Relaxed structures from a DFT study of NBN adsorbed on Ir(211)

They can include metastable forms and reference structures, such as a clean host or a free molecule. Learned potentials proposed many of the starting structures, and made any amorphous part.

A slab (BIr72N2), relaxed in rev-vdW-DF2 with the first 36 atoms held:
75
Lattice="10.5678 0 0 -2.1136 10.3543 0 0 0 22.5" pbc="T T F"
Ir 9.511 0.863 6
Ir 7.397 2.589 6
Ir 5.284 4.314 6
Ir 3.17 6.04 6
Ir 1.057 7.766 6
Ir -1.057 9.492 6
Ir 3.523 0 6.788
Ir 1.409 1.726 6.788
Ir -0.705 3.451 6.788
Ir 7.75 5.177 6.788
Ir 5.636 6.903 6.788
Ir 3.523 8.629 6.788
Ir 5.988 0.863 7.575
Ir 3.875 2.589 7.575
Ir 1.761 4.314 7.575
Ir -0.352 6.04 7.575
Ir 8.102 7.766 7.575
Ir 5.988 9.492 7.575
Ir 0 0 8.363
Ir 8.454 1.726 8.363
Ir 6.341 3.451 8.363
Ir 4.227 5.177 8.363
Ir 2.114 6.903 8.363
Ir 0 8.629 8.363
Ir 2.466 0.863 9.151
Ir 0.352 2.589 9.151
Ir 8.806 4.314 9.151
Ir 6.693 6.04 9.151
Ir 4.579 7.766 9.151
Ir 2.466 9.492 9.151
Ir 7.045 0 9.938
Ir 4.932 1.726 9.938
Ir 2.818 3.451 9.938
Ir 0.705 5.177 9.938
Ir -1.409 6.903 9.938
Ir 7.045 8.629 9.938
Ir 9.499 0.846 10.706
Ir 7.371 2.576 10.697
Ir 5.269 4.304 10.705
Ir 3.164 6.027 10.707
Ir 1.042 7.752 10.717
Ir -1.073 9.47 10.705
Ir 9.851 3.436 11.442
Ir 1.379 1.698 11.474
Ir 7.743 5.146 11.489
Ir 5.62 6.881 11.461
Ir 3.501 8.598 11.455
Ir 1.391 10.325 11.456
Ir 3.883 2.6 12.242
Ir 1.764 4.321 12.248
Ir 5.982 9.477 12.242
Ir 6.003 0.845 12.271
Ir -0.354 6.039 12.257
Ir 8.085 7.799 12.29
Ir 8.405 1.745 13.048
Ir 6.308 3.451 13.105
Ir -0.019 8.626 13.133
Ir 0.022 0.018 13.218
Ir 4.231 5.19 13.171
Ir 2.114 6.914 13.152
Ir 2.487 0.845 13.785
Ir 6.679 6.013 13.78
Ir 4.553 7.716 13.765
Ir 2.445 9.466 13.771
Ir 0.475 2.606 13.886
Ir 8.809 4.294 13.882
Ir 4.88 1.648 14.496
Ir 2.836 3.4 14.5
Ir 0.7 5.199 14.511
Ir 9.094 6.834 14.501
Ir 7.079 8.553 14.601
Ir 4.82 10.323 14.571
B 9.335 0.98 14.888
N 9.321 2.448 14.895
N 6.554 10.222 15.535

A slab (BIr72N2), relaxed in rev-vdW-DF2 with the first 36 atoms held:
75
Lattice="10.5678 0 0 -2.1136 10.3543 0 0 0 22.5" pbc="T T F"
Ir 9.511 0.863 6
Ir 7.397 2.589 6
Ir 5.284 4.314 6
Ir 3.17 6.04 6
Ir 1.057 7.766 6
Ir -1.057 9.492 6
Ir 3.523 0 6.788
Ir 1.409 1.726 6.788
Ir -0.705 3.451 6.788
Ir 7.75 5.177 6.788
Ir 5.636 6.903 6.788
Ir 3.523 8.629 6.788
Ir 5.988 0.863 7.575
Ir 3.875 2.589 7.575
Ir 1.761 4.314 7.575
Ir -0.352 6.04 7.575
Ir 8.102 7.766 7.575
Ir 5.988 9.492 7.575
Ir 0 0 8.363
Ir 8.454 1.726 8.363
Ir 6.341 3.451 8.363
Ir 4.227 5.177 8.363
Ir 2.114 6.903 8.363
Ir 0 8.629 8.363
Ir 2.466 0.863 9.151
Ir 0.352 2.589 9.151
Ir 8.806 4.314 9.151
Ir 6.693 6.04 9.151
Ir 4.579 7.766 9.151
Ir 2.466 9.492 9.151
Ir 7.045 0 9.938
Ir 4.932 1.726 9.938
Ir 2.818 3.451 9.938
Ir 0.705 5.177 9.938
Ir -1.409 6.903 9.938
Ir 7.045 8.629 9.938
Ir 9.496 0.85 10.717
Ir 7.382 2.567 10.705
Ir 5.272 4.297 10.707
Ir 3.144 6.027 10.697
Ir 1.042 7.756 10.705
Ir -1.063 9.479 10.707
Ir 5.624 6.888 11.442
Ir 1.388 1.695 11.455
Ir 9.845 3.422 11.456
Ir 7.72 5.15 11.474
Ir 3.516 8.597 11.489
Ir 1.393 10.333 11.461
Ir 3.868 2.574 12.242
Ir -0.344 6.052 12.242
Ir 8.104 7.772 12.248
Ir 5.971 0.896 12.29
Ir 1.777 4.297 12.272
Ir 5.987 9.491 12.257
Ir 4.179 5.197 13.048
Ir 8.435 1.723 13.133
Ir 2.081 6.903 13.105
Ir 0 0.011 13.152
Ir 6.362 3.47 13.218
Ir 0.004 8.641 13.171
Ir 2.439 0.813 13.766
Ir 0.331 2.564 13.771
Ir 8.828 4.296 13.784
Ir 2.452 9.465 13.78
Ir 6.815 6.058 13.885
Ir 4.583 7.745 13.881
Ir 0.653 5.1 14.496
Ir -1.391 6.85 14.5
Ir 7.04 8.651 14.511
Ir 4.867 10.286 14.501
Ir 4.965 1.649 14.6
Ir 2.707 3.42 14.571
B 5.104 4.43 14.888
N 5.096 5.898 14.896
N 4.44 3.317 15.537

A slab (BIr72N2), relaxed in rev-vdW-DF2 with the first 36 atoms held:
75
Lattice="10.5678 0 0 -2.1136 10.3543 0 0 0 22.5" pbc="T T F"
Ir 9.511 0.863 6
Ir 7.397 2.589 6
Ir 5.284 4.314 6
Ir 3.17 6.04 6
Ir 1.057 7.766 6
Ir -1.057 9.492 6
Ir 3.523 0 6.788
Ir 1.409 1.726 6.788
Ir -0.705 3.451 6.788
Ir 7.75 5.177 6.788
Ir 5.636 6.903 6.788
Ir 3.523 8.629 6.788
Ir 5.988 0.863 7.575
Ir 3.875 2.589 7.575
Ir 1.761 4.314 7.575
Ir -0.352 6.04 7.575
Ir 8.102 7.766 7.575
Ir 5.988 9.492 7.575
Ir 0 0 8.363
Ir 8.454 1.726 8.363
Ir 6.341 3.451 8.363
Ir 4.227 5.177 8.363
Ir 2.114 6.903 8.363
Ir 0 8.629 8.363
Ir 2.466 0.863 9.151
Ir 0.352 2.589 9.151
Ir 8.806 4.314 9.151
Ir 6.693 6.04 9.151
Ir 4.579 7.766 9.151
Ir 2.466 9.492 9.151
Ir 7.045 0 9.938
Ir 4.932 1.726 9.938
Ir 2.818 3.451 9.938
Ir 0.705 5.177 9.938
Ir -1.409 6.903 9.938
Ir 7.045 8.629 9.938
Ir 9.499 0.846 10.706
Ir 7.371 2.576 10.697
Ir 5.269 4.304 10.705
Ir 3.164 6.027 10.707
Ir 1.042 7.753 10.717
Ir -1.072 9.47 10.705
Ir 9.851 3.436 11.442
Ir 1.379 1.699 11.474
Ir 7.743 5.146 11.489
Ir 5.62 6.881 11.461
Ir 3.502 8.598 11.455
Ir 1.391 10.325 11.456
Ir 3.883 2.6 12.242
Ir 1.764 4.321 12.248
Ir 5.982 9.477 12.242
Ir 6.004 0.845 12.271
Ir -0.354 6.039 12.257
Ir 8.085 7.8 12.29
Ir 8.405 1.745 13.048
Ir 6.308 3.451 13.105
Ir -0.019 8.626 13.133
Ir 0.022 0.018 13.217
Ir 4.231 5.19 13.171
Ir 2.115 6.914 13.152
Ir 2.488 0.845 13.785
Ir 6.679 6.013 13.78
Ir 4.553 7.717 13.765
Ir 2.445 9.467 13.771
Ir 0.474 2.606 13.886
Ir 8.81 4.294 13.882
Ir 4.88 1.648 14.496
Ir 2.836 3.4 14.5
Ir 0.7 5.199 14.511
Ir 9.094 6.834 14.501
Ir 7.079 8.553 14.601
Ir 4.821 10.323 14.571
B 9.337 0.979 14.888
N 9.321 2.448 14.896
N 6.555 10.222 15.535

A slab (BIr72N2), relaxed in rev-vdW-DF2 with the first 36 atoms held:
75
Lattice="10.5678 0 0 -2.1136 10.3543 0 0 0 22.5" pbc="T T F"
Ir 9.511 0.863 6
Ir 7.397 2.589 6
Ir 5.284 4.314 6
Ir 3.17 6.04 6
Ir 1.057 7.766 6
Ir -1.057 9.492 6
Ir 3.523 0 6.788
Ir 1.409 1.726 6.788
Ir -0.705 3.451 6.788
Ir 7.75 5.177 6.788
Ir 5.636 6.903 6.788
Ir 3.523 8.629 6.788
Ir 5.988 0.863 7.575
Ir 3.875 2.589 7.575
Ir 1.761 4.314 7.575
Ir -0.352 6.04 7.575
Ir 8.102 7.766 7.575
Ir 5.988 9.492 7.575
Ir 0 0 8.363
Ir 8.454 1.726 8.363
Ir 6.341 3.451 8.363
Ir 4.227 5.177 8.363
Ir 2.114 6.903 8.363
Ir 0 8.629 8.363
Ir 2.466 0.863 9.151
Ir 0.352 2.589 9.151
Ir 8.806 4.314 9.151
Ir 6.693 6.04 9.151
Ir 4.579 7.766 9.151
Ir 2.466 9.492 9.151
Ir 7.045 0 9.938
Ir 4.932 1.726 9.938
Ir 2.818 3.451 9.938
Ir 0.705 5.177 9.938
Ir -1.409 6.903 9.938
Ir 7.045 8.629 9.938
Ir 9.508 0.86 10.697
Ir 7.383 2.568 10.709
Ir 5.26 4.298 10.73
Ir 3.157 6.025 10.712
Ir 1.045 7.742 10.728
Ir -1.075 9.475 10.709
Ir 7.732 5.152 11.447
Ir 1.386 10.333 11.447
Ir 1.387 1.7 11.459
Ir 9.841 3.427 11.459
Ir 5.614 6.881 11.456
Ir 3.506 8.603 11.457
Ir 5.988 0.873 12.246
Ir 1.745 4.294 12.249
Ir 8.111 7.768 12.246
Ir 3.854 2.622 12.283
Ir -0.318 6.025 12.278
Ir 5.987 9.49 12.257
Ir 8.443 1.725 13.139
Ir 6.338 3.451 13.125
Ir -0.002 8.628 13.125
Ir 8.454 10.343 13.136
Ir 4.258 5.138 13.192
Ir 2.069 6.928 13.186
Ir 2.442 0.829 13.77
Ir 0.293 2.517 13.764
Ir 8.772 4.279 13.767
Ir 6.738 6.022 13.779
Ir 2.441 9.531 13.778
Ir 4.66 7.868 13.878
Ir 6.986 0.005 14.499
Ir 4.865 1.657 14.501
Ir 9.108 6.821 14.499
Ir 7.06 8.57 14.498
Ir 2.762 3.259 14.607
Ir 0.539 5.092 14.611
N 3.536 6.469 14.662
B 2.654 5.622 15.296
N 2.044 4.586 15.97

A slab (BIr72N2), relaxed in rev-vdW-DF2 with the first 36 atoms held:
75
Lattice="10.5678 0 0 -2.1136 10.3543 0 0 0 22.5" pbc="T T F"
Ir 9.511 0.863 6
Ir 7.397 2.589 6
Ir 5.284 4.314 6
Ir 3.17 6.04 6
Ir 1.057 7.766 6
Ir -1.057 9.492 6
Ir 3.523 0 6.788
Ir 1.409 1.726 6.788
Ir -0.705 3.451 6.788
Ir 7.75 5.177 6.788
Ir 5.636 6.903 6.788
Ir 3.523 8.629 6.788
Ir 5.988 0.863 7.575
Ir 3.875 2.589 7.575
Ir 1.761 4.314 7.575
Ir -0.352 6.04 7.575
Ir 8.102 7.766 7.575
Ir 5.988 9.492 7.575
Ir 0 0 8.363
Ir 8.454 1.726 8.363
Ir 6.341 3.451 8.363
Ir 4.227 5.177 8.363
Ir 2.114 6.903 8.363
Ir 0 8.629 8.363
Ir 2.466 0.863 9.151
Ir 0.352 2.589 9.151
Ir 8.806 4.314 9.151
Ir 6.693 6.04 9.151
Ir 4.579 7.766 9.151
Ir 2.466 9.492 9.151
Ir 7.045 0 9.938
Ir 4.932 1.726 9.938
Ir 2.818 3.451 9.938
Ir 0.705 5.177 9.938
Ir -1.409 6.903 9.938
Ir 7.045 8.629 9.938
Ir 9.496 0.85 10.717
Ir 7.382 2.567 10.706
Ir 5.272 4.298 10.707
Ir 3.144 6.027 10.697
Ir 1.042 7.756 10.705
Ir -1.063 9.479 10.707
Ir 5.624 6.887 11.442
Ir 1.388 1.695 11.456
Ir 9.846 3.422 11.456
Ir 7.72 5.15 11.474
Ir 3.516 8.597 11.489
Ir 1.393 10.333 11.461
Ir 3.868 2.574 12.242
Ir -0.344 6.052 12.242
Ir 8.105 7.772 12.248
Ir 5.971 0.896 12.29
Ir 1.776 4.296 12.271
Ir 5.987 9.491 12.257
Ir 4.178 5.197 13.048
Ir 8.435 1.723 13.133
Ir 2.081 6.903 13.105
Ir 0 0.011 13.153
Ir 6.363 3.47 13.217
Ir 0.004 8.641 13.171
Ir 2.439 0.813 13.766
Ir 0.331 2.563 13.771
Ir 8.828 4.296 13.784
Ir 2.452 9.465 13.78
Ir 6.815 6.057 13.885
Ir 4.583 7.745 13.881
Ir 0.653 5.099 14.496
Ir -1.391 6.851 14.5
Ir 7.04 8.651 14.511
Ir 4.867 10.285 14.501
Ir 4.966 1.65 14.601
Ir 2.706 3.42 14.571
B 5.107 4.429 14.888
N 5.095 5.897 14.896
N 4.439 3.318 15.536
